Relaxed surfaces of Sc2ZnN (Cmcm)

Miller indices refer to the conventional cell with roughly a = 3.2 Å, b = 17.2 Å, c = 4.5 Å. A slab's termination, or an adsorbate's site, needn't be the most stable one. Unless it was free, the lattice is the bulk crystal's, which may come from another functional.

A (010) slab with Sc2Zn2 beyond the crystal's formula (2 N, 6 Sc and 4 Zn atoms), relaxed in r2SCAN:
12
Lattice="3.1806 0 0 0 4.4494 0 0 0 27.0712" pbc="T T F"
Sc 0 1.112 7.717
Zn 1.59 3.337 8.532
Zn 1.59 1.112 10.004
Sc 0 3.337 11.106
N 1.59 3.337 12.684
Sc 1.59 1.112 12.86
Sc 0 3.337 14.211
N 0 1.112 14.387
Sc 1.59 1.112 15.965
Zn 0 3.337 17.067
Zn 0 1.112 18.539
Sc 1.59 3.337 19.354

A (010) slab (4 N, 8 Sc and 4 Zn atoms), relaxed in r2SCAN:
16
Lattice="3.1806 0 0 0 4.4494 0 0 0 30.5681" pbc="T T F"
Zn 0 1.112 7.486
Sc 1.59 3.337 8.613
N 0 3.337 10.176
Sc 0 1.112 10.342
Sc 1.59 3.337 11.706
N 1.59 1.112 11.868
Sc 0 1.112 13.447
Zn 1.59 3.337 14.609
Zn 1.59 1.112 15.959
Sc 0 3.337 17.121
N 1.59 3.337 18.7
Sc 1.59 1.112 18.862
Sc 0 3.337 20.226
N 0 1.112 20.393
Sc 1.59 1.112 21.956
Zn 0 3.337 23.082

A (010) slab with N2Sc4 beyond the crystal's formula (8 N, 16 Sc and 6 Zn atoms), relaxed in r2SCAN:
30
Lattice="3.1806 0 0 0 8.8989 0 0 0 30.5681" pbc="T T F"
Zn 0 1.111 7.543
Sc 1.59 3.347 8.613
Sc 1.59 7.773 8.614
N 0 3.348 10.157
N 0 7.771 10.158
Sc 0 1.11 10.319
Sc 0 5.56 10.354
Sc 1.59 3.326 11.701
Sc 1.59 7.793 11.702
N 1.59 1.11 11.872
N 1.59 5.56 11.873
Sc 0 1.11 13.439
Sc 0 5.561 13.455
Zn 1.59 3.334 14.608
Zn 1.59 7.788 14.61
Zn 1.59 1.111 15.958
Zn 1.59 5.565 15.96
Sc 0 3.338 17.113
Sc 0 7.789 17.129
N 1.59 3.339 18.695
N 1.59 7.789 18.696
Sc 1.59 1.106 18.866
Sc 1.59 5.573 18.867
Sc 0 3.339 20.214
Sc 0 7.789 20.249
N 0 1.128 20.41
N 0 5.551 20.411
Sc 1.59 1.126 21.954
Sc 1.59 5.552 21.955
Zn 0 7.788 23.025

A (010) slab with Zn2 beyond the crystal's formula (8 N, 16 Sc and 10 Zn atoms), relaxed in r2SCAN:
34
Lattice="3.1806 0 0 0 8.8989 0 0 0 33.2646" pbc="T T F"
Zn 0 3.336 7.655
Zn 0 1.056 8.796
Zn 0 5.616 8.797
Sc 1.59 3.336 9.945
Sc 1.59 7.786 9.981
N 0 3.336 11.529
N 0 7.786 11.548
Sc 0 1.119 11.681
Sc 0 5.554 11.682
Sc 1.59 3.336 13.044
Sc 1.59 7.786 13.06
N 1.59 1.111 13.221
N 1.59 5.562 13.221
Sc 0 1.118 14.795
Sc 0 5.555 14.797
Zn 1.59 3.337 15.956
Zn 1.59 7.786 15.959
Zn 1.59 1.113 17.305
Zn 1.59 5.562 17.309
Sc 0 3.344 18.468
Sc 0 7.781 18.469
N 1.59 3.337 20.043
N 1.59 7.788 20.044
Sc 1.59 1.113 20.204
Sc 1.59 5.563 20.22
Sc 0 3.345 21.582
Sc 0 7.78 21.583
N 0 1.113 21.717
N 0 5.563 21.736
Sc 1.59 1.113 23.284
Sc 1.59 5.563 23.319
Zn 0 3.282 24.468
Zn 0 7.843 24.468
Zn 0 5.563 25.609

A (010) slab with Zn2 beyond the crystal's formula (2 N, 4 Sc and 4 Zn atoms), relaxed in r2SCAN:
10
Lattice="3.1806 0 0 0 4.4494 0 0 0 24.7564" pbc="T T F"
Zn 0 3.337 7.657
Zn 0 1.112 8.757
Sc 1.59 3.337 9.977
N 0 3.337 11.528
Sc 0 1.112 11.686
Sc 1.59 3.337 13.07
N 1.59 1.112 13.229
Sc 0 1.112 14.779
Zn 1.59 3.337 16
Zn 1.59 1.112 17.099
